Relaxed point defects in Ga4SnSb2Te (I-42m)

Each is one defect in a periodic cell, named by the atoms that it adds and removes. Nearby atoms may have rearranged, and its site needn't be the most stable one. Unless it was free, the lattice is the bulk crystal's, which may come from another functional.

One interstitial Br atom (BrGa24Sb12Sn6Te6, charge -1), relaxed in r2SCAN+rVV10:
49
Lattice="3.0655 -9.1964 -6.1602 3.0655 9.1964 -6.1602 9.1964 -3.0655 6.1602" pbc="T T T"
Sb 6.088 -3.007 -9.157
Sb 9.185 0.047 -9.159
Sb 6.091 3.115 -9.171
Ga 4.475 1.632 -7.657
Ga 7.695 -1.55 -7.644
Ga 4.547 -4.325 -7.444
Sn 3.077 -9.145 -6.096
Te 6.102 0.113 -6.138
Te 12.22 0.061 -6.083
Te 6.143 -6.031 -6.042
Sn 9.124 -3.015 -6.021
Te 6.08 6.134 -6.039
Ga 4.141 -1.216 -4.788
Ga 7.772 1.843 -4.726
Ga 13.851 -4.482 -4.554
Ga 4.543 -7.656 -4.536
Ga 10.632 -1.51 -4.536
Ga 4.461 4.542 -4.501
Ga 7.749 -4.399 -4.293
Sb 9.259 -6.491 -3.453
Sb 5.669 -2.865 -3.489
Sb 9.129 0.172 -3.158
Sb 12.247 -3.018 -3.08
Sb 6.124 3.105 -3.023
Sb 12.255 2.996 -2.877
Sb 9.116 6.186 -2.886
Sb 3.184 0.079 -2.756
Ga 7.278 -1.351 -2.059
Ga 10.704 -4.866 -1.976
Te 8.41 -3.683 -1.735
Ga 7.694 -7.534 -1.584
Ga 4.635 -4.447 -1.623
Ga 10.765 -10.718 -1.434
Ga 1.475 -1.462 -1.444
Ga 10.715 1.408 -1.418
Ga 7.503 4.686 -1.419
Ga 4.803 1.571 -1.283
Sn 6.284 -5.845 -0.12
Sn 11.983 -5.949 -0.026
Sn 6.222 -0.196 -0.012
Te 9.191 3.086 0.056
Sn 12.16 -0.075 0.158
Br 9.317 -2.964 1.2
Ga 7.843 1.167 1.43
Ga 10.745 -7.556 1.628
Ga 4.629 -1.469 1.645
Ga 7.538 -4.689 1.906
Ga 10.94 -1.279 2.145
Sb 9.225 0.179 3.384

One interstitial Br atom (BrGa24Sb12Sn6Te6, charge +1), relaxed in r2SCAN+rVV10:
49
Lattice="3.0655 -9.1964 -6.1602 3.0655 9.1964 -6.1602 9.1964 -3.0655 6.1602" pbc="T T T"
Sn 6.124 0.043 -12.254
Sb 6.081 -3.091 -9.261
Sb 9.196 0.016 -9.223
Ga 4.552 1.554 -7.867
Ga 7.647 -1.559 -7.757
Ga 4.55 -4.535 -7.647
Te 6.051 -0.007 -6.21
Te 6.153 -6.109 -6.12
Sn 3.07 -3.043 -6.108
Sn 9.064 -2.962 -6.141
Te 6.163 6.066 -6.046
Sn 3.609 2.499 -5.673
Ga 10.684 -1.56 -4.659
Ga 7.616 1.622 -4.715
Ga 4.569 -7.691 -4.571
Ga 7.768 -4.573 -4.554
Ga 13.825 -4.517 -4.595
Ga 4.589 -1.64 -4.528
Ga 4.653 4.526 -4.438
Sb 9.068 0.016 -3.264
Sb 3.094 -6.084 -3.075
Sb 12.194 -3.069 -3.104
Sb 9.241 -6.15 -3.035
Sb 6.21 -3.073 -3.039
Sb 6.215 3.05 -2.966
Sb 3.166 -0.229 -2.798
Ga 10.189 2.062 -2.044
Ga 7.485 4.904 -1.607
Ga 10.819 -10.768 -1.544
Ga 7.604 -7.601 -1.535
Ga 4.686 -4.624 -1.529
Ga 10.781 -4.638 -1.497
Ga 7.637 -1.416 -1.53
Ga 4.688 1.497 -1.463
Ga 1.464 -1.569 -1.326
Br 10.605 0.652 -0.096
Te 9.212 -9.184 -0.008
Sn 6.159 -6.097 0.015
Te 9.266 -2.99 0.032
Te 8.952 3.397 -0.007
Sn 6.181 0.035 0.057
Ga 7.65 -4.57 1.53
Ga 10.768 -7.614 1.57
Ga 4.669 -1.435 1.579
Ga 7.684 1.491 1.599
Ga 10.9 -1.756 1.887
Sb 9.248 -6.033 3.076
Sb 6.161 -3.004 3.068
Sb 9.289 -0.019 3.123

One interstitial Br atom (BrGa24Sb12Sn6Te6, atomic moments summing to 0.5 μB), loosely relaxed in r2SCAN+rVV10:
49
Lattice="3.0655 -9.1964 -6.1602 3.0655 9.1964 -6.1602 9.1964 -3.0655 6.1602" pbc="T T T"
Sn 6.155 0.021 -12.266
Sb 6.123 -3.097 -9.254
Sb 9.226 -0.004 -9.205
Ga 4.539 1.593 -7.839
Ga 4.568 -4.552 -7.672
Ga 7.627 -1.532 -7.734
Sn 9.045 -2.972 -6.156
Te 6.005 -0.007 -6.22
Te 6.164 -6.123 -6.127
Sn 3.076 -3.073 -6.133
Sn 9.225 3.078 -6.066
Te 6.193 6.096 -6.05
Sn 3.524 2.634 -5.728
Ga 10.714 -1.633 -4.691
Ga 7.647 1.502 -4.698
Ga 4.596 -7.722 -4.569
Ga 7.76 -4.576 -4.543
Ga 13.865 -4.493 -4.544
Ga 4.565 -1.66 -4.532
Ga 4.708 4.537 -4.435
Sb 9.128 -0.085 -3.269
Sb 3.123 -6.11 -3.069
Sb 12.224 -3.059 -3.069
Sb 9.204 -6.167 -3.002
Sb 6.181 -3.1 -3.026
Sb 6.261 3.002 -2.98
Sb 12.318 3.052 -3.02
Sb 3.141 -0.189 -2.859
Ga 9.83 2.333 -2.24
Ga 7.643 -1.439 -1.558
Ga 7.477 4.887 -1.604
Ga 10.843 -10.765 -1.535
Ga 7.588 -7.608 -1.48
Ga 4.697 -4.666 -1.489
Ga 10.785 -4.652 -1.509
Ga 4.689 1.478 -1.492
Ga 1.479 -1.575 -1.387
Br 10.585 0.837 -0.209
Te 9.236 -9.197 0.008
Te 9.262 -3.006 0.015
Sn 6.205 0.036 0.039
Te 8.871 3.517 0.201
Ga 10.804 -7.615 1.586
Ga 7.731 -4.63 1.59
Ga 4.728 -1.443 1.597
Ga 7.664 1.519 1.61
Ga 10.884 -1.703 1.807
Sb 6.199 -3.045 3.091
Sb 9.279 -0.012 3.095
